Relaxed structures: I41/amd GdVO4(110) on Pbam Ca2SnO4(101)

2 cells of GdVO4(110) on 1 of Ca2SnO4(101), with [001] along [10-1]; the film is strained by +4.7% and −4.4% in the plane and +0.6% along its normal. The learned potential PET-MAD placed the film on the substrate, for up to three pairs of terminations. DFT then relaxed up to 6 Å on each side of the interface, with the rest of the substrate held and the rest of the film rigid, and the same atoms of each slab alone.

The interface (26 Ca, 16 Gd, 116 O, 13 Sn and 16 V atoms), relaxed in r2SCAN+rVV10:
187
Lattice="6.612 0 0 0 9.6804 0 0 0 51.84" pbc="T T F"
O 5.605 3.101 6.631
O 1.818 4.417 6.63
Ca 2.651 6.386 6.853
Ca 3.397 2.906 7.083
Sn 6.514 4.737 7.184
O 0.427 6.706 7.292
O 4.245 0.355 7.794
O 4.538 5.499 7.783
O 1.658 1.763 8.073
Ca 5.302 7.932 8.193
Ca 6 1.692 8.432
Sn 2.438 0.045 8.645
O 2.933 7.764 8.698
O 0.106 4.415 9.221
O 0.433 9.137 9.22
O 4.084 3.009 9.388
Ca 1.092 6.633 9.655
Sn 4.742 4.872 9.822
Ca 1.826 3.113 10.016
O 5.438 6.75 10.227
O 2.655 0.42 10.646
O 2.827 5.352 10.618
O 0.004 1.847 10.825
Ca 3.619 7.895 11.078
Sn 0.641 9.668 11.276
Ca 4.364 1.798 11.415
O 1.336 7.797 11.658
O 5.097 4.365 11.893
O 5.326 9.205 12.023
O 2.471 2.97 12.279
Ca 6.111 6.599 12.469
Sn 3.155 4.84 12.668
Ca 0.199 3.082 12.867
O 3.838 6.711 13.056
O 0.983 0.475 13.313
O 1.212 5.316 13.443
O 4.97 1.871 13.7
Ca 1.997 7.922 13.889
Sn 5.653 0 14.088
Ca 2.697 1.759 14.287
O 6.336 7.81 14.477
O 3.482 4.365 14.733
O 3.711 9.205 14.864
O 0.856 2.97 15.12
Ca 4.495 6.599 15.31
Sn 1.54 4.84 15.509
Ca 5.196 3.082 15.708
O 2.223 6.711 15.897
O 5.98 0.475 16.154
O 6.209 5.316 16.284
O 3.355 1.871 16.541
Ca 0.382 7.922 16.73
Sn 4.038 0 16.929
Ca 1.082 1.759 17.128
O 4.721 7.81 17.318
O 1.867 4.365 17.574
O 2.096 9.205 17.705
O 5.853 2.97 17.961
Ca 2.88 6.599 18.151
Sn 6.536 4.84 18.35
Ca 3.58 3.082 18.549
O 0.608 6.711 18.738
O 4.365 0.475 18.995
O 4.621 5.315 19.09
O 1.731 1.888 19.37
Ca 5.347 7.883 19.597
Sn 2.438 0.022 19.738
Ca 6.033 1.78 19.952
O 3.08 7.857 20.223
O 0.253 4.31 20.384
O 0.422 9.286 20.393
O 4.234 2.901 20.798
Sn 4.971 4.789 21.127
Ca 1.24 6.514 21.084
Ca 1.95 3.025 21.361
O 3.047 5.259 21.625
O 5.564 6.676 21.644
O 2.655 0.602 21.816
Sn 0.663 0.011 22.373
O 0.107 1.94 22.358
Ca 3.685 8.037 22.536
O 1.474 8.004 22.942
Ca 4.371 1.715 23.021
O 4.954 4.157 23.16
O 5.493 9.24 23.242
O 1.158 5.297 23.377
Sn 3.082 4.859 23.628
Ca 6.343 6.915 23.855
O 2.528 2.965 24.098
Ca 0.202 3.506 24.151
O 3.926 6.408 24.609
O 3.236 0.275 25.444
O 5.582 1.934 25.439
O 6.333 5.265 25.782
O 1.227 7.503 25.935
V 4.383 1.096 26.357
Gd 1.167 0.97 26.509
Gd 4.285 6.018 26.723
V 0.809 6.146 26.76
O 5.498 0.091 27.241
O 2.211 5.195 27.34
O 3.214 1.952 27.363
O 6.262 6.686 27.922
O 0.54 2.606 28.01
O 4.783 4.284 28.108
O 3.67 7.645 28.137
O 1.417 9.404 28.279
Gd 2.654 3.539 28.967
V 5.997 3.461 28.998
V 2.593 8.482 29.14
Gd 5.854 8.508 29.11
O 0.451 4.438 29.915
O 4.949 2.52 29.952
O 3.758 9.365 30.032
O 1.569 7.508 30.064
O 2.081 2.057 30.684
O 3.222 5.048 30.687
O 6.49 0.191 30.785
O 5.389 6.938 30.754
V 0.993 1.144 31.649
V 4.299 5.984 31.649
Gd 4.299 1.145 31.654
Gd 0.993 5.985 31.654
O 2.129 0.254 32.581
O 6.472 2.033 32.582
O 5.435 5.095 32.581
O 3.166 6.874 32.582
O 3.782 2.673 33.261
O 1.513 4.453 33.256
O 0.476 7.513 33.261
O 4.819 9.293 33.256
V 2.646 3.565 34.191
Gd 5.955 3.564 34.185
Gd 2.649 8.404 34.185
V 5.952 8.405 34.191
O 1.539 2.642 35.121
O 3.75 4.491 35.118
O 4.845 7.483 35.121
O 0.444 9.331 35.118
O 3.191 0.222 35.81
O 5.403 2.07 35.812
O 6.497 5.062 35.81
O 2.097 6.91 35.812
Gd 0.993 1.145 36.744
V 4.299 1.144 36.739
V 0.993 5.984 36.739
Gd 4.299 5.985 36.744
O 5.435 0.254 37.671
O 3.166 2.033 37.672
O 2.129 5.095 37.671
O 6.472 6.874 37.672
O 4.819 4.453 38.347
O 1.513 9.293 38.347
O 0.476 2.673 38.352
O 3.782 7.513 38.352
Gd 2.649 3.564 39.276
V 5.952 3.565 39.282
V 2.646 8.405 39.282
Gd 5.955 8.404 39.276
O 4.835 2.652 40.208
O 0.453 4.484 40.202
O 1.529 7.492 40.208
O 3.759 9.324 40.202
O 6.496 0.233 40.884
O 2.098 2.064 40.891
O 3.19 5.073 40.884
O 5.404 6.904 40.891
V 0.993 1.143 41.8
Gd 4.3 1.144 41.847
Gd 0.994 5.984 41.847
V 4.299 5.983 41.8
O 2.119 0.211 42.709
O 6.483 2.068 42.718
O 5.425 5.051 42.709
O 3.177 6.908 42.718
O 3.798 2.572 43.48
O 1.498 4.54 43.464
O 0.492 7.413 43.48
O 4.803 9.38 43.464
Gd 5.963 3.567 44.216
Gd 2.657 8.407 44.216
V 2.648 3.563 44.409
V 5.954 8.404 44.409
O 1.42 2.798 45.283
O 3.865 4.348 45.275
O 4.726 7.638 45.283
O 0.559 9.188 45.275

The strained slab of I41/amd GdVO4(110) alone (16 Gd, 64 O and 16 V atoms), relaxed in r2SCAN+rVV10:
96
Lattice="6.612 0 0 0 9.6804 0 0 0 33.6" pbc="T T F"
O 3.065 0.358 6.918
O 5.525 1.893 6.918
O 6.371 5.198 6.918
O 2.219 6.733 6.918
V 4.295 1.125 7.788
V 0.989 5.966 7.788
Gd 0.989 1.126 7.946
Gd 4.295 5.966 7.946
O 5.419 0.139 8.731
O 3.171 2.112 8.73
O 2.113 4.98 8.731
O 6.477 6.952 8.73
O 0.467 2.615 9.503
O 4.816 4.476 9.503
O 3.773 7.455 9.503
O 1.51 9.316 9.503
Gd 2.642 3.546 10.385
V 5.948 3.546 10.411
V 2.642 8.386 10.411
Gd 5.948 8.386 10.385
O 4.854 2.63 11.338
O 0.43 4.463 11.336
O 1.548 7.47 11.338
O 3.736 9.303 11.336
O 6.497 0.204 12.056
O 2.092 2.047 12.056
O 3.191 5.045 12.056
O 5.398 6.887 12.056
V 0.989 1.125 12.982
Gd 4.295 1.126 12.987
Gd 0.989 5.966 12.987
V 4.295 5.965 12.982
O 2.125 0.235 13.914
O 6.468 2.015 13.915
O 5.431 5.076 13.914
O 3.163 6.855 13.915
O 3.778 2.654 14.595
O 1.509 4.434 14.589
O 0.472 7.494 14.595
O 4.815 9.274 14.589
V 2.642 3.546 15.524
Gd 5.952 3.545 15.519
Gd 2.646 8.386 15.519
V 5.948 8.386 15.524
O 1.535 2.624 16.454
O 3.746 4.472 16.451
O 4.841 7.464 16.454
O 0.44 9.312 16.451
O 3.187 0.203 17.143
O 5.4 2.051 17.145
O 6.493 5.044 17.143
O 2.094 6.891 17.145
Gd 0.989 1.126 18.077
V 4.295 1.125 18.072
V 0.989 5.965 18.072
Gd 4.295 5.966 18.077
O 5.431 0.235 19.004
O 3.163 2.015 19.006
O 2.125 5.076 19.004
O 6.468 6.855 19.006
O 0.472 2.654 19.685
O 4.815 4.434 19.68
O 3.778 7.494 19.685
O 1.509 9.274 19.68
Gd 2.646 3.545 20.609
V 5.948 3.546 20.615
V 2.642 8.386 20.615
Gd 5.952 8.386 20.609
O 4.832 2.633 21.541
O 0.449 4.465 21.536
O 1.526 7.473 21.541
O 3.755 9.306 21.536
O 6.492 0.214 22.217
O 2.094 2.045 22.224
O 3.186 5.054 22.217
O 5.4 6.885 22.224
V 0.99 1.124 23.133
V 4.296 5.964 23.133
Gd 4.297 1.125 23.18
Gd 0.991 5.965 23.18
O 2.116 0.192 24.042
O 5.422 5.033 24.042
O 6.479 2.049 24.051
O 3.173 6.889 24.051
O 3.794 2.554 24.813
O 1.494 4.521 24.797
O 0.488 7.394 24.813
O 4.8 9.361 24.797
Gd 5.96 3.548 25.549
Gd 2.654 8.389 25.549
V 2.645 3.545 25.742
V 5.951 8.385 25.742
O 1.417 2.779 26.616
O 3.862 4.329 26.608
O 4.723 7.62 26.616
O 0.556 9.169 26.608
